Relaxed structures from a DFT study of a free-standing (-111) film of 2 cation layers cut from monoclinic (P21/c) HfO2; with 4 × (O replaced by 2 F) on each face per 44 Å² cell

They can include metastable forms, forms that only their symmetry keeps from distorting, and reference structures, such as a clean host or a free molecule. Many lattices were held, and may come from another functional. Learned potentials proposed many of the starting structures, and made any amorphous part.

A film (16 F, 8 Hf and 8 O atoms), relaxed in r2SCAN+rVV10:
32
Lattice="6.6928 0 0 3.2212 6.5086 0 0 0 21.7" pbc="T T F"
F 3.724 4.241 6.992
F 1.698 2.003 7.598
F 4.125 1.07 7.822
F 8.258 4.695 8.135
F 5.64 5.69 8.12
F 5.59 3.317 8.423
Hf 3.651 4.657 8.829
O 0.187 0.136 8.875
Hf 2.134 0.977 9.136
Hf 5.449 1.443 9.266
F 3.487 2.639 9.505
Hf 6.978 4.396 9.668
O 7.299 2.35 9.902
F 7.237 6.508 9.909
O 5.144 5.084 10.371
O 8.894 4.631 10.465
O 5.269 1.703 11.236
O 2.327 1.25 11.329
O 6.864 3.983 11.798
F 3.454 6.335 11.792
Hf 7.186 1.937 12.033
F 3.984 3.695 12.196
Hf 8.715 4.891 12.434
Hf 5.336 5.357 12.565
O 7.283 6.197 12.825
Hf 3.819 1.677 12.87
F 1.881 3.016 13.277
F 1.83 0.643 13.58
F 5.906 1.638 13.566
F 3.346 5.263 13.879
F 5.773 4.331 14.102
F 3.747 2.092 14.708

A film (16 F, 8 Hf and 8 O atoms), relaxed in r2SCAN+rVV10:
32
Lattice="6.6928 0 0 3.2212 6.5086 0 0 0 21.5" pbc="T T F"
F 3.748 4.27 7.002
F 4.588 1.048 7.553
F 1.772 1.725 7.626
F 8.271 4.503 8.129
F 5.814 5.68 8.126
F 5.551 3.352 8.519
O 0.166 0.011 8.923
Hf 3.61 4.535 8.858
Hf 5.481 1.411 9.198
Hf 2.057 0.803 9.262
F 3.458 2.442 9.388
Hf 7.023 4.367 9.697
F 4.082 0.001 9.857
O 7.3 2.283 9.924
O 5.152 5.191 10.351
O 2.221 4.477 10.485
O 5.19 1.917 11.199
O 2.273 1.182 11.474
F 3.192 6.393 11.727
O 6.853 4.042 11.82
Hf 7.068 1.943 12.083
F 7.343 6.431 12.408
Hf 5.283 5.534 12.459
Hf 8.67 4.852 12.579
O 3.906 4.068 12.657
Hf 3.814 2.041 12.757
F 1.814 2.926 13.341
F 1.206 0.518 13.578
F 5.752 2.093 13.607
F 6.183 4.935 14.052
F 8.981 5.613 14.283
F 3.532 1.38 14.498

A film (16 F, 8 Hf and 8 O atoms), relaxed in r2SCAN+rVV10:
32
Lattice="6.6928 0 0 3.2212 6.5086 0 0 0 22.1" pbc="T T F"
F 3.639 4.061 7.007
F 1.819 1.704 7.56
F 4.654 1.278 7.664
F 5.422 5.553 8.19
F 8.215 4.354 8.252
Hf 3.567 4.51 8.822
F 5.47 3.366 8.953
O 3.33 6.5 9.039
Hf 2.021 0.846 9.208
Hf 5.357 1.31 9.451
F 3.34 2.495 9.537
O 7.098 6.476 9.826
Hf 7.064 4.46 9.914
O 7.321 2.213 10.115
O 2.261 4.569 10.61
F 5.047 5.18 10.553
F 2.393 1.167 11.545
O 5.18 1.779 11.489
O 6.814 4.136 11.985
Hf 7.07 1.888 12.185
O 3.565 6.38 12.275
F 4.102 3.853 12.564
Hf 8.777 5.037 12.649
Hf 5.421 5.502 12.892
F 1.973 2.982 13.144
O 7.334 6.357 13.06
Hf 3.875 1.839 13.278
F 5.92 1.995 13.847
F 2.021 0.796 13.91
F 2.785 5.067 14.436
F 5.621 4.645 14.541
F 3.804 2.287 15.093

A film (16 F, 8 Hf and 8 O atoms), relaxed in r2SCAN+rVV10:
32
Lattice="6.6928 0 0 3.2212 6.5086 0 0 0 22.1" pbc="T T F"
F 3.549 4.003 7.02
F 1.511 1.912 7.316
F 3.978 1.149 7.855
F 5.313 5.6 8.102
F 8.113 4.475 8.289
F 5.494 3.228 8.751
Hf 3.477 4.606 8.799
O 6.702 0.111 8.888
Hf 1.991 1.01 8.883
Hf 5.211 1.29 9.504
F 3.248 2.63 9.571
Hf 6.91 4.472 9.945
O 6.87 6.5 9.942
O 7.359 2.24 10.097
F 4.865 4.859 10.382
O 8.856 4.735 10.623
O 5.244 1.658 11.478
F 2.542 1.533 11.72
O 6.74 4.152 12.004
Hf 7.189 1.92 12.156
O 3.758 6.401 12.16
F 4.158 3.763 12.53
Hf 8.889 5.102 12.598
Hf 5.416 5.382 13.219
O 7.398 6.28 13.213
Hf 3.93 1.786 13.302
F 1.912 3.165 13.35
F 5.987 1.916 13.812
F 2.095 0.792 14
F 3.43 5.243 14.247
F 5.896 4.479 14.784
F 3.856 2.392 15.08
